Relaxed surfaces of GaCdAgTe3 (Cc)

Miller indices refer to the conventional cell with roughly a = 7.7 Å, b = 13.4 Å, c = 7.8 Å, beta = 109.5°. A slab's termination, or an adsorbate's site, needn't be the most stable one. Unless it was free, the lattice is the bulk crystal's, which may come from another functional.

A (010) slab (4 Ag, 4 Cd, 4 Ga and 12 Te atoms), relaxed in r2SCAN+rVV10 with the first 8 atoms held:
24
Lattice="7.6698 0 0 2.3404 7.2844 0 0 0 25.9063" pbc="T T F"
Te 7.553 2.611 11.74
Te 4.866 6.438 11.838
Ga 2.406 7.214 11.819
Ag 4.97 3.688 11.918
Te 8.81 6.471 13.988
Cd 8.782 3.667 14.089
Cd 3.777 0.025 14.174
Te 3.804 2.828 14.275
Te 5.074 6.418 6.735
Te 7.766 2.881 7.427
Cd 0.549 0.154 7.986
Cd 5.246 4.037 8.03
Ag 5.865 7.064 9.289
Ga 1.272 3.562 9.644
Te 3.671 2.595 9.739
Te 8.689 6.255 9.75
Te 7.504 2.654 16.346
Ga 5.092 3.574 16.448
Te 4.849 6.272 16.529
Ag 9.694 7.101 16.594
Ag 1.48 4.091 17.947
Ga 4.315 0.184 18.021
Te 3.848 2.694 18.585
Te 8.699 6.492 19.096

A (010) slab (4 Ag, 4 Cd, 4 Ga and 12 Te atoms), relaxed in r2SCAN+rVV10:
24
Lattice="7.6698 0 0 2.3404 7.2844 0 0 0 25.9705" pbc="T T F"
Te 3.774 2.616 6.979
Te 8.687 6.459 7.111
Ga 4.143 0.241 7.839
Ag 1.534 3.877 7.952
Cd 4.779 3.548 9.422
Te 4.918 6.373 9.513
Cd 9.9 7.24 9.521
Te 7.503 2.761 9.787
Te 3.606 2.764 11.847
Ag 3.748 0.013 11.872
Ga 1.132 3.502 11.942
Te 8.664 6.197 11.917
Ga 2.303 7.144 14.028
Te 7.494 2.555 14.054
Ag 4.918 3.656 14.098
Te 4.776 6.406 14.123
Te 8.674 6.403 16.184
Cd 8.729 3.598 16.45
Te 3.748 2.731 16.457
Cd 5.949 7.19 16.548
Ag 0.364 0.234 18.018
Ga 5.313 3.883 18.132
Te 7.517 2.817 18.859
Te 4.944 6.258 18.992

A (101) slab (10 Ag, 10 Cd, 10 Ga and 30 Te atoms), relaxed in r2SCAN+rVV10 with the first 12 atoms held:
60
Lattice="12.3801 0 0 0 13.5768 0 0 0 23.6083" pbc="T T F"
Te 7.724 1.101 11.713
Cd 0.009 3.352 11.745
Cd 6.199 3.437 11.745
Te 1.534 5.687 11.713
Ag 12.359 7.969 11.742
Ag 6.169 12.396 11.742
Te 7.617 10.04 11.751
Te 1.427 10.326 11.751
Te 1.624 1.003 11.876
Te 7.815 5.785 11.876
Ga 6.156 7.87 11.895
Ga 12.346 12.496 11.895
Te 1.714 1.183 6.596
Te 7.904 5.606 6.596
Te 1.524 10.049 7.104
Te 7.714 10.316 7.104
Te 7.917 0.978 7.443
Te 1.727 5.81 7.443
Cd 0.456 3.203 7.835
Cd 6.646 3.586 7.835
Ag 6.843 7.757 7.829
Ag 0.653 12.609 7.829
Ga 0.416 7.992 8.083
Ga 6.606 12.373 8.083
Ag 2.603 1.14 9.175
Ag 8.793 5.648 9.175
Cd 3.106 10.156 9.418
Cd 9.296 10.21 9.418
Te 4.447 3.395 9.534
Te 10.637 3.394 9.534
Te 10.707 7.79 9.495
Te 4.517 12.575 9.495
Te 4.75 7.796 9.648
Te 10.94 12.57 9.648
Ga 9.34 1.121 9.672
Ga 3.15 5.667 9.672
Te 4.451 3.379 13.989
Te 10.641 3.409 13.989
Te 4.631 7.842 13.991
Te 10.821 12.523 13.991
Te 10.832 7.847 14.054
Cd 2.989 10.118 14.097
Cd 9.18 10.247 14.097
Te 4.642 12.518 14.054
Ga 3.102 1.127 14.159
Ag 8.987 1.091 14.184
Ag 2.797 5.698 14.184
Ga 9.292 5.661 14.159
Cd 6.655 3.309 15.655
Cd 0.465 3.479 15.655
Ga 0.436 7.808 15.734
Ag 6.756 8.074 15.674
Ag 0.566 12.291 15.674
Ga 6.626 12.557 15.734
Te 1.77 1.114 16.354
Te 7.96 5.674 16.354
Te 1.594 9.928 16.542
Te 7.784 10.437 16.542
Te 7.778 1.019 16.697
Te 1.588 5.77 16.697

A (110) slab (8 Ag, 8 Cd, 8 Ga and 24 Te atoms), relaxed in r2SCAN+rVV10 with the first 18 atoms held:
48
Lattice="7.7967 0 0 2.3023 15.1282 0 0 0 27.262" pbc="T T F"
Cd 1.401 6.035 11.43
Cd 2.552 13.599 11.43
Te 6.549 5.213 11.722
Te 7.7 12.777 11.722
Ag 6.669 2.578 12.513
Ag 7.82 10.142 12.513
Te 4.056 1.722 12.765
Te 5.207 9.287 12.765
Ag 5.189 6.672 13.631
Ag 6.34 14.237 13.631
Te 2.564 5.884 14.001
Te 3.715 13.448 14.001
Cd 2.638 3.164 14.686
Cd 3.789 10.728 14.686
Te 7.785 2.17 15.052
Te 8.936 9.734 15.052
Ga 1.297 7.184 15.891
Ga 2.449 14.748 15.891
Te 7.447 11.823 7.272
Te 6.615 4.358 7.42
Ag 2.094 12.065 8.161
Te 3.994 0.525 8.546
Te 5.083 7.97 8.55
Cd 6.408 2.018 8.745
Cd 7.445 9.453 8.749
Ga 5.377 5.375 9.407
Ga 6.655 13.174 9.386
Te 2.827 4.505 9.488
Te 4.182 12.027 9.739
Ga 2.904 2.05 10.465
Ga 4.064 9.435 10.458
Te 0.415 1.159 10.674
Te 1.531 8.751 10.656
Te 6.743 6.008 15.879
Te 7.81 13.677 15.885
Ga 7.778 11.218 16.988
Te 4.165 2.9 17.061
Ga 6.777 3.533 17.134
Cd 4.97 7.681 17.099
Te 5.228 10.442 17.127
Cd 3.684 0.173 17.19
Te 2.579 6.803 18.147
Te 3.549 14.653 18.226
Ag 3.255 11.907 18.342
Ag 2.111 3.91 18.473
Ag 1.953 9.242 18.906
Te 8.552 11.502 19.413
Te 7.507 3.54 19.502

A (111) slab (6 Ag, 6 Cd, 6 Ga and 18 Te atoms), relaxed in r2SCAN+rVV10 with the first 14 atoms held:
36
Lattice="7.7967 0 0 -2.8731 11.3589 0 0 0 27.062" pbc="T T F"
Te -0.474 8.624 11.297
Te 4.935 3.011 11.483
Ag 0.886 6.339 12.044
Ga 6.085 0.705 12.159
Te 0.8 1.208 12.706
Te 3.511 6.78 12.796
Ag -0.595 10.348 13.441
Ga 4.777 4.638 13.618
Te 2.019 10.91 14.133
Te -0.539 5.371 14.257
Cd 0.901 2.987 14.874
Cd 3.437 8.634 14.9
Te 3.55 3.5 15.58
Te -1.71 9.246 15.765
Te 0.763 8.087 7.239
Te 4.648 6.528 8.09
Te 2.715 0.67 8.203
Ga 2.133 6.332 8.469
Ag -2.603 11.311 8.813
Ga 0.614 9.745 9.205
Ag 5.982 4.775 9.625
Te 0.909 4.565 9.85
Te 3.133 10.353 10.135
Cd 2.321 2.192 10.517
Cd 4.751 7.953 10.504
Ga -0.557 6.987 16.428
Ag 4.65 1.025 16.458
Te -0.339 1.386 16.871
Te 1.935 7.526 17.07
Ag 3.884 5.604 17.256
Cd -0.896 3.692 18.064
Ga -1.762 10.729 18.053
Cd 2.303 9.905 18.575
Te 6.129 6.162 18.683
Te 3.303 0.514 18.794
Te 4.676 9.666 19.897
